Relaxed point defects in K2Sn2O3 (I213)

Each is one defect in a periodic cell, named by the atoms that it adds and removes. Nearby atoms may have rearranged, and its site needn't be the most stable one. Unless it was free, the lattice is the bulk crystal's, which may come from another functional.

One O vacancy (K32O47Sn32, charge +2), relaxed in r2SCAN:
111
Lattice="8.3617 8.3617 -8.3617 8.3617 8.3617 8.3617 8.3617 -8.3617 -8.3617" pbc="T T T"
K 18.737 2.026 -14.692
O 16.568 0 -14.63
O 14.63 4.031 -12.541
O 12.383 -4.165 -10.459
K 14.566 -2.153 -10.517
O 12.643 0.001 -10.477
O 12.376 4.173 -10.456
O 20.742 4.181 -10.451
K 14.535 6.185 -10.53
K 10.514 2.03 -10.395
K 14.559 2.145 -10.39
O 16.721 2.093 -8.498
O 10.439 -0.157 -8.363
Sn 12.483 0.04 -8.417
Sn 12.569 4.124 -8.411
O 14.619 4.315 -8.373
O 10.457 8.219 -8.354
Sn 8.411 -8.31 -8.317
Sn 8.316 -4.22 -8.314
Sn 8.405 0.061 -8.314
Sn 16.665 4.135 -8.345
O 18.795 8.211 -8.294
O 12.527 2.08 -8.229
Sn 16.804 8.412 -8.085
K 14.689 2.14 -6.351
K 6.353 -6.201 -6.336
O 8.512 -4.18 -6.265
O 8.184 0.001 -6.265
O 16.567 -0.002 -6.27
K 10.382 2.034 -6.33
O 8.511 4.18 -6.276
O 16.87 4.216 -6.291
K 18.888 6.176 -6.254
K 6.329 -2.162 -6.205
K 10.381 -2.034 -6.207
K 14.583 6.101 -6.226
K 6.352 6.198 -6.211
K 10.375 6.334 -6.207
Sn 16.801 8.311 -4.493
O 12.528 -2.083 -4.315
O 12.527 6.252 -4.321
O 20.894 6.279 -4.334
O 18.788 8.51 -4.258
Sn 8.313 -4.144 -4.216
Sn 8.408 -0.062 -4.217
O 10.443 0.156 -4.181
O 6.268 4.042 -4.173
O 14.627 4.044 -4.199
Sn 8.314 4.219 -4.227
Sn 16.665 4.242 -4.25
Sn 8.41 8.31 -4.22
Sn 20.872 8.317 -4.162
O 10.458 8.504 -4.187
O 14.619 12.404 -4.177
Sn 4.225 -4.131 -4.138
Sn 12.571 -4.128 -4.134
Sn 12.488 -0.042 -4.131
Sn 4.228 4.225 -4.139
Sn 12.567 4.206 -4.134
O 16.676 6.333 -4.15
Sn 12.498 8.3 -4.128
O 8.353 -2.096 -4.019
O 8.366 6.262 -4.031
K 14.564 -2.151 -2.152
K 10.521 -2.037 -2.158
K 14.547 6.192 -2.159
K 10.51 6.333 -2.151
K 18.855 6.346 -2.171
O 4.338 0.007 -2.095
O 12.651 0 -2.073
O 12.388 4.166 -2.088
O 12.701 8.35 -2.084
K 2.149 2.027 -2.033
K 10.505 2.018 -2.018
K 6.185 2.168 -2.026
K 14.569 2.154 -2.028
K 10.516 10.375 -2.027
K 14.54 10.53 -2.017
O 16.714 10.455 -0.158
Sn 4.135 0.063 -0.05
O 16.727 2.099 -0.147
Sn 4.2 4.159 -0.052
Sn 12.516 0.044 -0.026
O 8.323 2.037 -0.039
Sn 12.592 4.137 -0.044
O 6.262 4.316 0.012
O 14.631 4.322 -0.008
O 10.453 8.211 0.003
Sn 8.407 8.406 0.044
Sn 12.501 8.399 -0.035
Sn 12.587 12.488 -0.045
Sn 16.675 12.502 0.037
O 14.63 12.689 -0.002
O 4.161 2.112 0.132
O 12.538 2.082 0.147
Sn 8.301 4.127 0.061
O 12.542 10.446 0.138
K 6.22 2.259 2.03
K 10.382 10.375 2.015
K 14.687 10.52 2.023
K 10.521 2.182 2.059
O 8.505 4.145 2.103
K 6.327 6.221 2.165
K 10.382 6.34 2.162
O 12.539 6.272 4.043
Sn 8.407 8.312 4.14
Sn 8.303 4.219 4.157
Sn 12.5 8.319 4.217
O 10.453 8.51 4.179
O 8.362 6.262 4.317
K 10.513 6.343 6.208

One O vacancy (K32O47Sn32, charge +1, atomic moments summing to 0.5 μB), relaxed in r2SCAN:
111
Lattice="8.3617 8.3617 -8.3617 8.3617 8.3617 8.3617 8.3617 -8.3617 -8.3617" pbc="T T T"
K 18.739 2.028 -14.692
O 16.58 0 -14.632
O 14.639 4.049 -12.541
O 12.391 -4.164 -10.459
O 12.652 0.007 -10.493
O 12.383 4.175 -10.462
K 22.925 6.213 -10.502
K 10.518 2.017 -10.41
K 14.559 2.152 -10.397
O 20.747 4.188 -10.444
O 16.722 2.089 -8.507
O 10.448 -0.147 -8.382
Sn 12.493 0.035 -8.431
Sn 12.573 4.125 -8.417
O 14.625 4.31 -8.379
O 10.461 8.223 -8.359
Sn 8.33 -4.218 -8.325
Sn 8.404 0.046 -8.323
Sn 8.327 4.134 -8.324
Sn 16.673 4.134 -8.346
O 18.803 8.214 -8.273
O 12.533 2.08 -8.239
Sn 16.8 8.391 -8.044
K 14.693 2.146 -6.351
K 6.369 -6.194 -6.335
O 8.516 -4.171 -6.273
O 8.227 0.001 -6.271
O 16.571 0.002 -6.272
K 10.388 2.018 -6.337
K 6.346 2.155 -6.341
O 8.515 4.173 -6.27
O 16.868 4.197 -6.29
K 6.347 -2.156 -6.207
K 10.385 -2.018 -6.206
K 14.587 6.096 -6.228
K 6.365 6.192 -6.21
K 18.885 6.181 -6.239
K 10.375 6.335 -6.208
Sn 16.802 8.33 -4.506
O 12.534 -2.076 -4.304
O 12.527 6.253 -4.317
O 20.913 6.274 -4.339
O 18.805 8.511 -4.276
Sn 8.326 -4.135 -4.219
Sn 8.404 -0.045 -4.22
O 10.448 0.15 -4.164
O 6.278 4.036 -4.172
O 14.632 4.051 -4.193
Sn 8.328 4.216 -4.218
Sn 16.671 4.254 -4.249
O 16.683 6.339 -4.162
Sn 8.413 8.312 -4.22
Sn 20.881 8.317 -4.18
O 10.462 8.502 -4.183
O 14.625 12.416 -4.167
Sn 4.232 -4.126 -4.146
Sn 12.574 -4.121 -4.127
Sn 12.493 -0.032 -4.113
Sn 4.236 4.219 -4.142
Sn 12.571 4.205 -4.132
Sn 12.504 8.302 -4.137
O 8.365 -2.088 -4.026
O 8.368 6.264 -4.04
K 6.189 -2.163 -2.166
K 2.162 -2.016 -2.158
K 6.208 6.207 -2.16
K 14.567 6.207 -2.168
K 10.516 6.334 -2.153
K 18.857 6.362 -2.198
K 10.517 -2.016 -2.139
O 4.34 0.009 -2.093
O 12.653 -0.003 -2.051
O 12.392 4.165 -2.085
O 12.703 8.354 -2.089
K 2.156 2.027 -2.033
K 10.493 2 -1.984
K 6.202 2.156 -2.014
K 14.569 2.157 -2.022
K 10.526 10.377 -2.026
K 14.551 10.524 -2.019
O 16.727 10.45 -0.156
O 16.731 2.097 -0.14
Sn 4.207 4.16 -0.05
Sn 0.051 0.05 0.041
Sn 12.517 0.044 -0.003
Sn 4.141 0.061 -0.045
O 8.318 2.022 -0.016
Sn 12.601 4.142 -0.04
O 6.268 4.313 0.011
O 14.642 4.327 -0.011
O 10.453 8.219 -0.001
Sn 8.405 8.402 0.038
Sn 12.503 8.396 -0.037
Sn 12.596 12.487 -0.037
O 14.64 12.677 -0.003
O 4.162 2.112 0.132
Sn 8.307 4.107 0.067
O 12.55 10.444 0.138
O 12.553 2.087 0.157
K 6.221 2.264 2.042
K 10.383 10.372 2.011
K 10.523 2.182 2.055
O 8.505 4.168 2.107
K 6.333 6.221 2.167
K 10.381 6.349 2.165
O 12.548 6.279 4.042
Sn 8.407 8.323 4.141
Sn 8.31 4.229 4.163
Sn 12.504 8.326 4.217
O 10.454 8.506 4.177
O 8.361 6.274 4.325

One K vacancy (K31O48Sn32, charge -1), relaxed in r2SCAN:
111
Lattice="8.3617 8.3617 -8.3617 8.3617 8.3617 8.3617 8.3617 -8.3617 -8.3617" pbc="T T T"
O 16.531 -0.107 -14.645
Sn 12.571 -4.138 -12.504
O 14.627 4.031 -12.517
Sn 12.584 4.212 -12.506
O 12.381 -4.151 -10.457
K 14.548 -2.16 -10.519
K 10.517 -2.026 -10.517
O 12.684 0.003 -10.453
O 12.383 4.164 -10.45
O 20.75 4.178 -10.453
K 14.562 6.188 -10.521
K 10.518 2.018 -10.388
K 14.566 2.154 -10.392
O 16.725 2.09 -8.504
O 10.44 8.18 -8.473
O 10.45 -0.139 -8.361
Sn 12.499 0.038 -8.398
Sn 12.58 4.135 -8.4
O 14.633 4.312 -8.361
O 18.808 8.224 -8.366
Sn 8.414 -8.306 -8.312
Sn 8.346 -4.258 -8.307
Sn 8.399 0.037 -8.324
Sn 16.684 4.137 -8.327
O 12.539 2.086 -8.214
K 6.392 -6.215 -6.343
O 8.38 -4.058 -6.278
O 8.207 0 -6.274
O 16.574 -0.003 -6.276
K 10.371 2.024 -6.332
K 6.336 2.159 -6.337
K 14.702 2.155 -6.343
O 8.512 4.186 -6.276
O 16.879 4.177 -6.276
O 16.572 8.363 -6.273
K 6.328 -2.159 -6.217
K 10.374 -2.064 -6.216
K 6.331 6.192 -6.213
K 14.698 6.206 -6.212
K 18.739 6.339 -6.21
K 10.378 6.391 -6.218
O 12.539 -2.091 -4.326
O 12.572 6.267 -4.335
O 20.889 6.275 -4.332
Sn 8.42 8.345 -4.255
Sn 12.57 -4.15 -4.156
Sn 8.327 -4.15 -4.246
Sn 8.402 -0.051 -4.22
Sn 12.498 -0.046 -4.15
O 10.451 0.141 -4.188
O 6.258 4.034 -4.193
O 14.635 4.034 -4.198
Sn 8.307 4.246 -4.221
Sn 12.582 4.226 -4.155
Sn 16.682 4.22 -4.223
Sn 12.474 8.327 -4.155
Sn 16.761 8.322 -4.221
O 18.809 8.508 -4.186
O 14.631 12.4 -4.187
Sn 4.139 -0.055 -4.12
Sn 20.86 8.32 -4.146
O 10.446 8.365 -4.054
O 8.362 -2.09 -4.016
O 8.308 6.283 -4.021
O 16.726 6.271 -4.049
K 14.556 -2.164 -2.162
K 10.518 -2.028 -2.167
K 14.56 6.204 -2.172
K 10.51 6.326 -2.159
O 4.351 -0.052 -2.078
O 12.681 -0.004 -2.095
O 12.384 4.171 -2.104
O 12.716 8.364 -2.091
K 10.511 10.377 -2.067
K 2.147 2.02 -1.975
K 10.522 2.024 -2.03
K 6.2 2.147 -2.038
K 14.551 2.153 -2.035
K 14.552 10.517 -2.03
O 16.612 2.08 -0.188
O 8.362 2.089 -0.146
Sn 12.607 4.137 -0.051
O 14.645 4.341 -0.052
O 16.72 10.448 -0.141
Sn 8.396 0.043 0.034
Sn 12.5 0.039 -0.042
Sn 4.103 0.06 -0.012
O 4.311 2.084 0.002
Sn 4.212 4.112 -0.031
Sn 8.313 4.138 0.036
O 6.273 4.347 0.001
O 10.448 8.219 -0.002
Sn 8.401 8.401 0.032
Sn 12.499 8.403 -0.048
Sn 12.576 12.498 -0.042
Sn 16.68 12.5 0.035
O 14.629 12.67 -0.006
O 12.547 2.086 0.141
O 12.536 10.451 0.142
K 10.382 2.028 2.013
K 6.3 2.148 2.015
K 10.387 10.373 2.025
O 8.514 4.175 2.089
K 6.336 6.195 2.152
K 10.382 6.335 2.156
O 12.531 6.259 4.03
Sn 8.316 4.215 4.139
Sn 8.4 8.316 4.143
O 10.448 8.501 4.186
O 8.356 6.266 4.31
K 10.516 6.33 6.195
